Relaxed structures: F-43m BeTe(110) on C2/m Ga2O3(100)

3 cells of BeTe(110) on 4 of Ga2O3(100), with [001] along [001]; the film is strained by +2.9% and +1.5% in the plane and −0.9% along its normal. The learned potential PET-MAD placed the film on the substrate, for up to three pairs of terminations. DFT then relaxed up to 6 Å on each side of the interface, with the rest of the substrate held and the rest of the film rigid, and the same atoms of each slab alone.

The interface (30 Be, 64 Ga, 96 O and 30 Te atoms), relaxed in r2SCAN+rVV10:
220
Lattice="0 5.807 0 -12.1587 0 0 0 0 56" pbc="T T F"
O -10.641 1.219 7.087
O -7.601 1.219 7.087
O -4.562 1.219 7.087
O -1.522 1.219 7.087
O -10.639 4.522 7.106
O -7.599 4.522 7.106
O -4.56 4.522 7.106
O -1.52 4.522 7.106
Ga -9.121 5.777 7.364
Ga -6.081 5.777 7.364
Ga -3.042 5.777 7.364
Ga -0.002 5.777 7.364
Ga -10.639 2.866 7.965
Ga -7.6 2.866 7.965
Ga -4.56 2.866 7.965
Ga -1.52 2.866 7.965
O -9.12 2.854 9.027
O -6.08 2.854 9.027
O -3.04 2.854 9.027
O 0 2.854 9.027
O -9.119 5.8 9.255
O -6.079 5.8 9.255
O -3.04 5.8 9.255
O 0 5.8 9.255
Ga -10.639 5.769 10.27
Ga -7.599 5.769 10.27
Ga -4.559 5.769 10.27
Ga -1.52 5.769 10.27
Ga -9.121 2.958 10.976
Ga -6.081 2.958 10.976
Ga -3.042 2.958 10.976
Ga -0.002 2.958 10.976
O -10.641 4.153 11.11
O -7.601 4.153 11.11
O -4.561 4.153 11.11
O -1.522 4.153 11.11
O -10.64 1.573 11.18
O -7.6 1.573 11.18
O -4.561 1.573 11.18
O -1.521 1.573 11.18
O -9.119 2.749 12.999
O -6.079 2.749 12.999
O -3.04 2.749 12.999
O 0 2.749 12.999
O -9.119 0.141 13.087
O -6.079 0.141 13.087
O -3.04 0.141 13.087
O 0 0.141 13.087
Ga -10.639 1.353 13.167
Ga -7.599 1.353 13.167
Ga -4.559 1.353 13.167
Ga -1.52 1.353 13.167
Ga -9.119 4.341 13.975
Ga -6.079 4.341 13.975
Ga -3.04 4.341 13.975
Ga 0 4.341 13.975
O -10.639 4.299 15.014
O -7.599 4.299 15.014
O -4.559 4.299 15.014
O -1.52 4.299 15.014
O -10.639 1.485 15.097
O -7.599 1.485 15.097
O -4.559 1.485 15.097
O -1.52 1.485 15.097
Ga -9.119 1.442 16.136
Ga -6.079 1.442 16.136
Ga -3.04 1.442 16.136
Ga 0 1.442 16.136
Ga -10.639 4.431 16.944
Ga -7.599 4.431 16.944
Ga -4.559 4.431 16.944
Ga -1.52 4.431 16.944
O -9.119 5.643 17.024
O -6.079 5.643 17.024
O -3.04 5.643 17.024
O 0 5.643 17.024
O -9.119 3.035 17.112
O -6.079 3.035 17.112
O -3.04 3.035 17.112
O 0 3.035 17.112
O -10.639 4.206 18.94
O -7.599 4.206 18.94
O -4.559 4.206 18.94
O -1.52 4.206 18.94
O -10.639 1.599 19.028
O -7.599 1.599 19.028
O -4.559 1.599 19.028
O -1.52 1.599 19.028
Ga -9.119 2.811 19.108
Ga -6.079 2.811 19.108
Ga -3.04 2.811 19.108
Ga 0 2.811 19.108
Ga -10.639 5.799 19.916
Ga -7.599 5.799 19.916
Ga -4.559 5.799 19.916
Ga -1.52 5.799 19.916
O -9.119 2.943 21.039
O -6.079 2.943 21.039
O -3.04 2.943 21.039
O 0 2.943 21.039
O -9.119 5.756 20.955
O -6.079 5.756 20.955
O -3.04 5.756 20.955
O 0 5.756 20.955
Ga -10.639 2.9 22.077
Ga -7.599 2.9 22.077
Ga -4.559 2.9 22.077
Ga -1.52 2.9 22.077
Ga -9.119 0.081 22.885
Ga -6.079 0.081 22.885
Ga -3.04 0.081 22.885
Ga 0 0.081 22.885
O -10.639 1.293 22.965
O -7.599 1.293 22.965
O -4.559 1.293 22.965
O -1.52 1.293 22.965
O -10.639 4.492 23.053
O -7.599 4.492 23.053
O -4.559 4.492 23.053
O -1.52 4.492 23.053
O -3.035 5.639 24.845
O -6.144 3.04 24.933
O -3.038 3.037 24.91
O -12.105 5.68 24.877
O -9.129 5.691 24.942
O -6.134 5.663 24.859
O -12.093 3.064 24.968
Ga -4.58 4.221 24.994
Ga -1.51 4.232 24.997
O -9.128 3.081 25.117
Ga -10.634 4.308 25.093
Ga -7.597 4.289 25.081
Ga -6.158 1.443 25.827
Ga -3.037 1.426 25.789
Ga -12.109 1.46 25.849
Ga -9.135 1.455 25.975
O -4.601 1.412 26.745
O -1.493 1.443 26.79
O -4.611 4.39 26.858
O -1.483 4.412 26.862
O -10.661 1.39 27.043
O -7.607 1.355 27.005
O -7.534 4.421 27.054
O -10.656 4.462 27.108
Ga -3.05 4.403 27.819
Ga -0.097 4.405 28.041
Ga -5.983 4.306 28.059
Ga -9.071 4.447 28.053
O -3.047 0.232 28.57
Ga -4.481 1.468 28.641
Ga -1.648 1.521 28.708
O -3.084 2.819 28.696
O -5.986 2.625 28.807
Ga -7.618 1.631 28.95
Ga -10.708 1.826 28.935
O -9.109 2.81 28.909
O -0.166 2.754 28.857
O -5.565 5.63 29.293
O -0.484 5.717 29.276
O -8.843 5.764 29.321
Be -5.197 5.719 30.837
Be -0.785 5.739 30.839
Be -8.951 5.729 30.93
Te -2.952 1.156 31.322
Te -10.949 1.216 31.427
Te -7.071 1.306 31.496
Te -4.973 4.221 32.946
Te -0.9 4.198 32.925
Te -9.013 4.235 33.015
Be -2.941 2.792 33.064
Be -11.023 2.885 33.171
Be -6.999 2.909 33.238
Te -2.934 1.341 35.045
Be -9.02 5.72 34.999
Be -4.944 5.695 34.966
Be -0.928 5.682 34.953
Te -11.054 1.322 35.052
Te -6.982 1.321 35.084
Be -11.043 2.808 36.987
Be -6.99 2.808 36.987
Be -2.937 2.808 36.987
Te -9.017 4.247 36.987
Te -4.964 4.247 36.987
Te -0.911 4.247 36.987
Te -11.043 1.343 38.964
Te -6.99 1.343 38.964
Te -2.937 1.343 38.964
Be -9.017 5.712 38.964
Be -4.964 5.712 38.964
Be -0.911 5.712 38.964
Be -11.043 2.808 40.941
Be -6.99 2.808 40.941
Be -2.937 2.808 40.941
Te -9.017 4.247 40.941
Te -4.964 4.247 40.941
Te -0.911 4.247 40.941
Te -11.043 1.343 42.918
Te -6.99 1.343 42.918
Te -2.937 1.343 42.918
Be -9.017 5.712 42.918
Be -4.964 5.712 42.918
Be -0.911 5.712 42.918
Be -11.04 2.813 44.874
Be -6.987 2.813 44.874
Be -2.935 2.813 44.874
Te -9.014 4.255 44.89
Te -4.961 4.255 44.89
Te -0.908 4.255 44.89
Te -11.038 1.33 46.85
Te -6.985 1.33 46.85
Te -2.932 1.33 46.85
Be -9.012 5.702 46.908
Be -4.959 5.702 46.908
Be -0.907 5.702 46.908
Be -11.037 3.212 48.318
Be -6.984 3.212 48.318
Be -2.931 3.212 48.318
Te -9.01 4.327 48.936
Te -4.957 4.327 48.936
Te -0.904 4.327 48.936

The strained slab of F-43m BeTe(110) alone (30 Be and 30 Te atoms), relaxed in r2SCAN+rVV10:
60
Lattice="0 5.807 0 -12.1587 0 0 0 0 32" pbc="T T F"
Te -11.051 1.41 7.017
Te -6.998 1.41 7.016
Te -2.945 1.409 7.017
Be -9.027 0.298 7.636
Be -4.973 0.297 7.635
Be -0.92 0.296 7.636
Be -11.053 2.784 9.045
Be -7 2.785 9.045
Be -2.947 2.784 9.045
Te -9.025 4.222 9.105
Te -4.972 4.221 9.103
Te -0.92 4.219 9.103
Te -11.053 1.335 11.064
Te -6.999 1.336 11.064
Te -2.946 1.335 11.064
Be -9.027 5.704 11.08
Be -4.974 5.703 11.079
Be -0.922 5.702 11.078
Be -11.054 2.79 13.036
Be -7.001 2.79 13.036
Be -2.948 2.79 13.036
Te -9.028 4.228 13.036
Te -4.975 4.228 13.036
Te -0.922 4.228 13.036
Te -11.054 1.325 15.013
Te -7.001 1.325 15.013
Te -2.948 1.325 15.013
Be -9.028 5.693 15.013
Be -4.975 5.693 15.013
Be -0.922 5.693 15.013
Be -11.054 2.79 16.989
Be -7.001 2.79 16.989
Be -2.948 2.79 16.989
Te -9.028 4.228 16.989
Te -4.975 4.228 16.989
Te -0.922 4.228 16.989
Te -11.054 1.325 18.966
Te -7.001 1.325 18.966
Te -2.948 1.325 18.966
Be -9.028 5.693 18.966
Be -4.975 5.693 18.966
Be -0.922 5.693 18.966
Be -11.052 2.795 20.923
Be -6.999 2.795 20.923
Be -2.946 2.795 20.923
Te -9.025 4.236 20.938
Te -4.972 4.236 20.938
Te -0.919 4.236 20.938
Te -11.049 1.311 22.898
Te -6.996 1.311 22.898
Te -2.943 1.311 22.898
Be -9.024 5.683 22.956
Be -4.971 5.683 22.956
Be -0.918 5.683 22.956
Be -11.048 3.193 24.366
Be -6.995 3.193 24.366
Be -2.942 3.193 24.366
Te -9.021 4.309 24.984
Te -4.968 4.309 24.984
Te -0.915 4.309 24.984
